Relaxed structures: LaRuC2

Shear strain was applied to LaRuC2 between [001] and [100]. The strain is the decrease of the right angle between them, in hundredths of a radian. Indices refer to the conventional cell of the ordered crystal (Cmcm). Only the atoms relaxed in the strained cells.

LaRuC2 (Cmcm), relaxed in PBEsol (VASP):
{"group": "Cmcm", "cell": {"a": 4.345, "b": 9.727, "c": 5.273}, "sites": [["C", "8g", 0.1579, 0.4221, 0.75], ["La", "4c", 0, 0.3173, 0.25], ["Ru", "4a", 0, 0, 0]]}

LaRuC2 (Cmcm), relaxed in BEEF-vdW (VASP):
{"group": "Cmcm", "cell": {"a": 4.39, "b": 9.847, "c": 5.374}, "sites": [["C", "8g", 0.1556, 0.4202, 0.75], ["La", "4c", 0, 0.318, 0.25], ["Ru", "4a", 0, 0, 0]]}

LaRuC2 (Cmcm), +1.5% shear strain between [001] and [100], relaxed in r2SCAN (VASP):
{"group": "C2/c", "cell": {"a": 4.365, "b": 9.843, "c": 5.338, "beta": 90.86}, "sites": [["C", "8f", 0.1564, 0.421, 0.7514], ["La", "4e", 0, 0.3183, 0.25], ["Ru", "4a", 0, 0, 0]]}

LaRuC2 (Cmcm), +1.5% shear strain between [001] and [100], relaxed in PBEsol (VASP):
{"group": "C2/c", "cell": {"a": 4.345, "b": 9.727, "c": 5.273, "beta": 90.86}, "sites": [["C", "8f", 0.1579, 0.422, 0.7507], ["La", "4e", 0, 0.3174, 0.25], ["Ru", "4a", 0, 0, 0]]}

LaRuC2 (Cmcm), +1.5% shear strain between [001] and [100], relaxed in BEEF-vdW (VASP):
{"group": "C2/c", "cell": {"a": 4.39, "b": 9.847, "c": 5.374, "beta": 90.86}, "sites": [["C", "8f", 0.1556, 0.42, 0.7516], ["La", "4e", 0, 0.3181, 0.25], ["Ru", "4a", 0, 0, 0]]}

LaRuC2 (Cmcm), +3% shear strain between [001] and [100], relaxed in r2SCAN (VASP):
{"group": "C2/c", "cell": {"a": 4.366, "b": 9.843, "c": 5.339, "beta": 91.72}, "sites": [["C", "8f", 0.1563, 0.4206, 0.7528], ["La", "4e", 0, 0.3186, 0.25], ["Ru", "4a", 0, 0, 0]]}

LaRuC2 (Cmcm), +3% shear strain between [001] and [100], relaxed in PBEsol (VASP):
{"group": "C2/c", "cell": {"a": 4.345, "b": 9.727, "c": 5.274, "beta": 91.72}, "sites": [["C", "8f", 0.1579, 0.4216, 0.7514], ["La", "4e", 0, 0.3175, 0.25], ["Ru", "4a", 0, 0, 0]]}

LaRuC2 (Cmcm), +3% shear strain between [001] and [100], relaxed in BEEF-vdW (VASP):
{"group": "C2/c", "cell": {"a": 4.39, "b": 9.847, "c": 5.375, "beta": 91.72}, "sites": [["C", "8f", 0.1555, 0.4196, 0.7531], ["La", "4e", 0, 0.3184, 0.25], ["Ru", "4a", 0, 0, 0]]}

LaRuC2 (Cmcm), +4.5% shear strain between [001] and [100], relaxed in r2SCAN (VASP):
{"group": "C2/c", "cell": {"a": 4.366, "b": 9.843, "c": 5.34, "beta": 92.58}, "sites": [["C", "8f", 0.1563, 0.4198, 0.7543], ["La", "4e", 0, 0.319, 0.25], ["Ru", "4a", 0, 0, 0]]}

LaRuC2 (Cmcm), +4.5% shear strain between [001] and [100], relaxed in PBEsol (VASP):
{"group": "C2/c", "cell": {"a": 4.346, "b": 9.727, "c": 5.274, "beta": 92.58}, "sites": [["C", "8f", 0.1578, 0.421, 0.7523], ["La", "4e", 0, 0.3179, 0.25], ["Ru", "4a", 0, 0, 0]]}

LaRuC2 (Cmcm), +4.5% shear strain between [001] and [100], relaxed in BEEF-vdW (VASP):
{"group": "C2/c", "cell": {"a": 4.391, "b": 9.847, "c": 5.375, "beta": 92.58}, "sites": [["C", "8f", 0.1555, 0.4189, 0.7548], ["La", "4e", 0, 0.3189, 0.25], ["Ru", "4a", 0, 0, 0]]}
